Relaxed structures from a DFT study of the aqueous equilibrium [SiF(OH)4]⁻ ⇌ [SiO2F(OH)]²⁻ + H2O + H⁺

They can include metastable forms and fragments. Learned potentials proposed many of the starting structures.

A dissolved species (1 F, 1 H, 3 O and 1 Si atoms, charge -2, singlet), relaxed in B3LYP-D4 in a continuum of water:
6
pbc="F F F"
Si -0.144 0.349 0.237
F -1.689 -0.257 -0.055
O -0.045 0.655 1.791
O 0.791 -1.039 -0.083
O 0.125 1.463 -0.864
H 0.961 -1.172 -1.026

A dissolved species (1 F, 5 H, 5 O and 1 Si atoms, charge -2, singlet), relaxed in B3LYP-D4 in a continuum of water:
12
pbc="F F F"
Si 0.259 0.157 0.055
F 1.904 0.756 0.167
O -0.334 1.561 1.006
O -1.442 -0.453 -0.05
O 0.082 1.13 -1.445
O 0.577 -0.775 1.557
O 0.844 -1.26 -0.91
H -0.26 1.342 1.943
H -1.431 -1.282 -0.547
H -0.843 1.093 -1.718
H -0.22 -1.271 1.782
H 0.863 -0.997 -1.84

A dissolved species (1 F, 5 H, 5 O and 1 Si atoms, charge -2, singlet), relaxed in B3LYP-D4 in a continuum of water:
12
pbc="F F F"
Si 0.326 -0.05 0.084
F 1.826 0.573 0.745
O -1.23 -0.66 -0.61
O -0.107 1.668 -0.299
O 0.87 -1.688 0.522
O -0.451 0.109 1.713
O 1.094 -0.237 -1.528
H -0.718 1.031 1.822
H -0.97 1.668 -0.734
H -1.879 -0.69 0.105
H 1.011 0.601 -2.001
H 0.23 -2.324 0.179

A dissolved species with 12 outer waters (1 F, 25 H, 15 O and 1 Si atoms, charge -2, singlet), relaxed in B3LYP-D4 in a continuum of water:
42
pbc="F F F"
Si -0.855 -0.022 -0.598
F -2.371 -0.646 -0.759
O -0.655 0.321 0.953
O 0.054 -1.347 -1.049
O -0.696 1.196 -1.622
H 0.945 -1.148 -1.44
O -1.174 2.773 1.726
H -0.321 3.22 1.826
H -0.946 1.829 1.443
O -1.266 -1.589 2.643
H -1.055 -0.815 2.028
H -0.771 -1.408 3.456
O -4.802 1.909 -0.622
H -5.467 2.607 -0.713
H -3.931 2.38 -0.679
O 2.633 -2.496 1.874
H 1.765 -2.856 1.562
H 2.76 -2.874 2.757
O 0.161 -3.221 0.941
H 0.145 -2.6 0.169
H -0.375 -2.748 1.626
O -1.013 -5.616 0.278
H -0.393 -6.3 0.57
H -0.578 -4.763 0.522
O 1.847 0.209 1.91
H 0.913 0.217 1.552
H 2.111 -0.737 1.939
O -2.365 3.14 -0.791
H -1.78 2.445 -1.203
H -2.013 3.186 0.127
O 2.412 -0.63 -2.193
H 1.94 -0.093 -2.871
H 2.728 0.034 -1.529
O 3.099 1.25 -0.301
H 2.705 0.865 0.523
H 2.451 1.947 -0.563
O 0.694 0.822 -3.823
H 1.003 1.698 -4.098
H 0.122 0.987 -3.009
O 1.124 3.032 -1.048
H 0.42 2.34 -1.243
H 0.796 3.502 -0.268

A dissolved species with 12 outer waters (1 F, 29 H, 17 O and 1 Si atoms, charge -2, singlet), relaxed in B3LYP-D4 in a continuum of water:
48
pbc="F F F"
Si -0.183 0.447 -0.304
F 1.127 1.486 0.25
O -1.504 -0.57 -0.973
O -0.78 1.898 -1.216
O 0.44 -0.891 0.7
O -1.16 0.932 1.116
O 0.814 -0.066 -1.68
H -1.621 1.771 0.957
H -1.273 1.628 -2.008
H -2.193 -0.737 -0.311
H 1.593 0.496 -1.777
H 0.964 -1.512 0.161
O 3.805 1.074 0.141
H 4.013 0.753 1.046
H 2.834 1.204 0.154
O -2.267 3.596 0.175
H -3.19 3.45 -0.083
H -1.734 3.018 -0.443
O 4.223 0.122 2.75
H 3.27 -0.121 2.914
H 4.402 0.857 3.355
O 1.141 3.53 -2.16
H 0.747 3.91 -2.958
H 0.441 2.916 -1.802
O -3.153 -0.827 1.659
H -2.473 -0.114 1.545
H -2.592 -1.617 1.821
O -1.11 -2.733 1.859
H -0.539 -2.027 1.437
H -0.764 -2.824 2.759
O 0.03 -0.964 -4.065
H 0.34 -0.584 -3.193
H -0.304 -1.837 -3.799
O 1.644 -0.601 3.066
H 1.082 0.119 3.431
H 1.251 -0.724 2.156
O -2.392 0.376 -3.337
H -2.221 -0.012 -2.44
H -1.64 0.007 -3.846
O -0.193 1.425 3.555
H -0.549 1.231 2.64
H -0.909 1.178 4.159
O -0.806 -2.922 -2.011
H -1.097 -2.055 -1.599
H -1.477 -3.571 -1.751
O 1.627 -3.126 -0.75
H 0.751 -3.155 -1.21
H 1.583 -3.834 -0.091
